Relaxed structures: Fm-3m HfO2(111) on P63mc AlN(0001)A

3 cells of HfO2(111) on 4 of AlN(0001)A, with [11-2] along [11-20]; the film is strained by +0.5% and +0.5% in the plane and −0.5% along its normal. The learned potential PET-MAD placed the film on the substrate, for up to three pairs of terminations. DFT then relaxed up to 6 Å on each side of the interface, with the rest of the substrate held and the rest of the film rigid, and the same atoms of each slab alone.

The interface (36 Al, 21 Hf, 36 N and 42 O atoms), relaxed in r2SCAN+rVV10:
135
Lattice="6.2031 0 0 -3.1016 5.3721 0 0 0 56" pbc="T T F"
N 1.55 0.866 7.19
N -0.026 3.592 7.189
N 3.122 3.594 7.186
Al -1.552 4.475 7.636
Al 0.213 1.912 7.723
Al 2.885 1.915 7.721
Al 1.548 4.227 7.722
N -0.023 1.776 9.577
N 3.123 1.777 9.575
N -1.551 4.476 9.605
N 1.55 4.501 9.576
Al 1.55 0.866 10.151
Al 4.651 0.894 10.177
Al -0.026 3.595 10.151
Al 3.126 3.595 10.151
N 1.551 0.895 12.048
N 4.652 0.895 12.048
N 0 3.581 12.048
N 3.102 3.581 12.048
Al 0 1.791 12.636
Al 3.102 1.791 12.636
Al -1.551 4.477 12.636
Al 1.551 4.477 12.636
N 0 1.791 14.534
N 3.102 1.791 14.534
N -1.551 4.477 14.534
N 1.551 4.477 14.534
Al 1.551 0.895 15.122
Al 4.652 0.895 15.122
Al 0 3.581 15.122
Al 3.102 3.581 15.122
N 1.551 0.895 17.02
N 4.652 0.895 17.02
N 0 3.581 17.02
N 3.102 3.581 17.02
Al 0 1.791 17.608
Al 3.102 1.791 17.608
Al -1.551 4.477 17.608
Al 1.551 4.477 17.608
N 0 1.791 19.506
N 3.102 1.791 19.506
N -1.551 4.477 19.506
N 1.551 4.477 19.506
Al 1.551 0.895 20.094
Al 4.652 0.895 20.094
Al 0 3.581 20.094
Al 3.102 3.581 20.094
N 1.551 0.895 21.991
N 4.652 0.895 21.991
N 0 3.581 21.991
N 3.102 3.581 21.991
Al 0 1.791 22.58
Al 3.102 1.791 22.58
Al -1.551 4.477 22.58
Al 1.551 4.477 22.58
N 0.016 1.798 24.461
N 3.108 1.789 24.485
N -1.551 4.468 24.469
N 1.533 4.481 24.465
Al 1.547 0.882 25.071
Al 4.684 0.898 25.065
Al -0.006 3.575 25.099
Al 3.084 3.598 25.056
N 4.729 0.914 26.943
N 3.044 3.613 26.928
N 1.565 0.86 26.956
N -0.021 3.573 27.019
Al 3.132 1.798 27.408
Al -1.606 4.446 27.576
Al 1.51 4.52 27.578
Al 0.076 1.786 27.664
O 3.267 1.839 29.101
O -1.774 4.301 29.366
O 1.322 4.699 29.369
N 0.395 1.794 29.599
Hf 5.912 0.087 30.591
Hf -0.282 3.518 30.56
Hf 2.546 1.795 30.803
O 4.626 1.786 31.346
O 1.787 0.029 31.447
O 1.799 3.567 31.436
O -0.336 3.509 32.746
O 5.859 0.077 32.768
O 2.729 1.8 33.024
Hf 4.806 1.8 33.544
Hf 1.702 0.013 33.609
Hf 1.7 3.583 33.605
O 0.642 1.798 34.331
O 3.792 3.641 34.29
O 0.681 5.323 34.291
O 1.707 0.006 35.77
O 4.809 1.797 35.77
O 1.707 3.588 35.77
Hf 3.775 0.007 36.49
Hf 0.674 1.797 36.49
Hf 3.775 3.588 36.49
O 5.843 0.006 37.209
O 2.741 1.797 37.209
O -0.36 3.588 37.209
O 3.775 0.006 38.665
O 0.673 1.797 38.665
O 3.775 3.588 38.665
Hf 5.843 0.007 39.385
Hf 2.741 1.797 39.385
Hf -0.36 3.588 39.385
O 1.707 0.006 40.104
O 4.809 1.797 40.104
O 1.707 3.588 40.104
O 5.843 0.006 41.56
O 2.741 1.797 41.56
O -0.36 3.588 41.56
Hf 1.708 0.007 42.279
Hf 4.809 1.797 42.279
Hf 1.708 3.588 42.279
O 3.775 0.006 42.999
O 0.674 1.797 42.999
O 3.775 3.588 42.999
O 1.708 0.005 44.465
O 4.81 1.796 44.465
O 1.708 3.587 44.465
Hf 3.772 0.005 45.185
Hf 0.67 1.795 45.185
Hf 3.772 3.586 45.185
O 5.844 0.005 45.92
O 2.743 1.795 45.92
O -0.359 3.586 45.92
O 3.777 0.005 47.319
O 0.676 1.796 47.319
O 3.777 3.586 47.319
Hf 5.842 0.001 48.044
Hf 2.74 1.792 48.044
Hf -0.362 3.583 48.044
O 1.71 0.006 48.83
O 4.811 1.797 48.83
O 1.71 3.587 48.83

The strained slab of Fm-3m HfO2(111) alone (21 Hf and 42 O atoms), relaxed in r2SCAN+rVV10:
63
Lattice="6.2031 0 0 -3.1016 5.3721 0 0 0 32" pbc="T T F"
O 3.781 0.007 6.559
O 0.68 1.798 6.559
O 3.781 3.589 6.559
Hf 5.848 0.007 7.338
Hf 2.746 1.798 7.338
Hf -0.355 3.588 7.338
O 1.714 0.007 8.062
O 4.815 1.798 8.062
O 1.714 3.589 8.062
O 5.848 0.008 9.463
O 2.747 1.798 9.463
O -0.355 3.589 9.463
Hf 1.713 0.008 10.193
Hf 4.814 1.798 10.193
Hf 1.713 3.589 10.193
O 3.781 0.008 10.915
O 0.679 1.798 10.915
O 3.781 3.589 10.915
O 1.713 0.008 12.385
O 4.814 1.799 12.385
O 1.713 3.59 12.385
Hf 3.781 0.008 13.105
Hf 0.679 1.799 13.105
Hf 3.781 3.59 13.105
O 5.848 0.008 13.824
O 2.747 1.799 13.824
O -0.355 3.59 13.824
O 3.781 0.008 15.28
O 0.679 1.799 15.28
O 3.781 3.59 15.28
Hf 5.849 0.008 16
Hf 2.747 1.799 16
Hf -0.355 3.59 16
O 1.713 0.008 16.719
O 4.814 1.799 16.719
O 1.713 3.59 16.719
O 5.848 0.008 18.174
O 2.747 1.799 18.174
O -0.355 3.59 18.174
Hf 1.713 0.008 18.894
Hf 4.815 1.799 18.894
Hf 1.713 3.59 18.894
O 3.781 0.008 19.613
O 0.679 1.799 19.613
O 3.781 3.59 19.613
O 1.714 0.007 21.08
O 4.815 1.798 21.08
O 1.714 3.588 21.08
Hf 3.777 0.006 21.8
Hf 0.676 1.797 21.8
Hf 3.777 3.588 21.8
O 5.85 0.006 22.535
O 2.748 1.797 22.535
O -0.354 3.588 22.535
O 3.783 0.007 23.933
O 0.681 1.797 23.933
O 3.783 3.588 23.933
Hf 5.847 0.003 24.659
Hf 2.746 1.794 24.659
Hf -0.356 3.584 24.659
O 1.715 0.008 25.445
O 4.817 1.799 25.445
O 1.715 3.589 25.445

The interface (36 Al, 21 Hf, 36 N and 42 O atoms), relaxed in r2SCAN+rVV10:
135
Lattice="6.2031 0 0 -3.1016 5.3721 0 0 0 56" pbc="T T F"
Al 4.652 2.683 6.83
N 4.652 1.018 7.671
N -0.111 3.517 7.675
N 3.21 3.516 7.674
N 1.548 0.893 7.916
Al 1.549 4.474 8.073
Al 0.085 1.739 8.432
Al 3.015 1.738 8.431
Al -1.552 4.575 8.431
N 1.549 4.475 10.089
N -0.009 1.795 10.295
N 3.11 1.794 10.296
N -1.552 4.465 10.296
Al 1.55 0.893 10.849
Al 4.651 0.88 10.832
Al 0.01 3.589 10.831
Al 3.088 3.586 10.829
N 1.551 0.895 12.725
N 4.652 0.895 12.725
N 0 3.581 12.725
N 3.102 3.581 12.725
Al 0 1.791 13.314
Al 3.102 1.791 13.314
Al -1.551 4.477 13.314
Al 1.551 4.477 13.314
N 0 1.791 15.211
N 3.102 1.791 15.211
N -1.551 4.477 15.211
N 1.551 4.477 15.211
Al 1.551 0.895 15.8
Al 4.652 0.895 15.8
Al 0 3.581 15.8
Al 3.102 3.581 15.8
N 1.551 0.895 17.697
N 4.652 0.895 17.697
N 0 3.581 17.697
N 3.102 3.581 17.697
Al 0 1.791 18.286
Al 3.102 1.791 18.286
Al -1.551 4.477 18.286
Al 1.551 4.477 18.286
N 0 1.791 20.183
N 3.102 1.791 20.183
N -1.551 4.477 20.183
N 1.551 4.477 20.183
Al 1.551 0.895 20.772
Al 4.652 0.895 20.772
Al 0 3.581 20.772
Al 3.102 3.581 20.772
N 1.551 0.895 22.669
N 4.652 0.895 22.669
N 0 3.581 22.669
N 3.102 3.581 22.669
Al -0.009 1.788 23.273
Al 3.104 1.8 23.273
Al -1.544 4.47 23.273
Al 1.551 4.477 23.27
N -0.03 1.762 25.164
N 3.093 1.833 25.164
N -1.509 4.465 25.164
N 1.552 4.478 25.153
Al 1.552 0.896 25.709
Al 4.599 0.876 25.782
Al 0.045 3.545 25.783
Al 3.113 3.639 25.782
N 1.553 0.897 27.56
N 4.494 0.877 27.68
N 0.099 3.453 27.68
N 3.167 3.732 27.68
Al -0.047 1.625 28.175
Al 2.984 1.918 28.175
Al -1.38 4.519 28.176
Hf 1.554 4.479 28.97
O -0.268 0.86 29.803
O 2.436 2.492 29.805
O -0.609 4.708 29.805
Hf 1.554 0.898 31.163
Hf -1.548 2.689 31.276
O 3.553 1.08 31.718
O 0.396 2.537 31.717
O -2.389 4.448 31.72
O 1.554 0.899 33.237
O -1.547 2.688 33.292
O 1.554 4.479 33.301
Hf 3.649 0.822 33.941
Hf 0.572 2.749 33.942
Hf 3.543 4.494 33.942
O -0.5 0.91 34.677
O 2.592 2.671 34.677
O -0.531 4.485 34.677
O 3.622 0.897 36.119
O 0.52 2.688 36.119
O -2.582 4.479 36.119
Hf -0.513 0.898 36.839
Hf 2.588 2.688 36.839
Hf -0.513 4.479 36.839
O 1.554 0.897 37.558
O -1.548 2.688 37.558
O 1.554 4.479 37.558
O -0.514 0.897 39.014
O 2.588 2.688 39.014
O -0.514 4.479 39.014
Hf 1.554 0.898 39.733
Hf -1.547 2.688 39.733
Hf 1.554 4.479 39.733
O 3.622 0.897 40.453
O 0.52 2.688 40.453
O -2.581 4.479 40.453
O 1.554 0.897 41.908
O -1.548 2.688 41.908
O 1.554 4.479 41.908
Hf 3.622 0.898 42.628
Hf 0.52 2.688 42.628
Hf -2.581 4.479 42.628
O -0.514 0.897 43.347
O 2.588 2.688 43.347
O -0.514 4.479 43.347
O 3.623 0.896 44.814
O 0.521 2.687 44.814
O -2.581 4.478 44.814
Hf -0.517 0.896 45.533
Hf 2.584 2.686 45.533
Hf -0.517 4.477 45.533
O 1.555 0.896 46.268
O -1.546 2.686 46.268
O 1.555 4.477 46.268
O -0.512 0.896 47.667
O 2.59 2.686 47.667
O -0.512 4.477 47.667
Hf 1.553 0.892 48.392
Hf -1.549 2.683 48.392
Hf 1.553 4.474 48.392
O 3.624 0.897 49.179
O 0.523 2.688 49.179
O -2.579 4.479 49.179
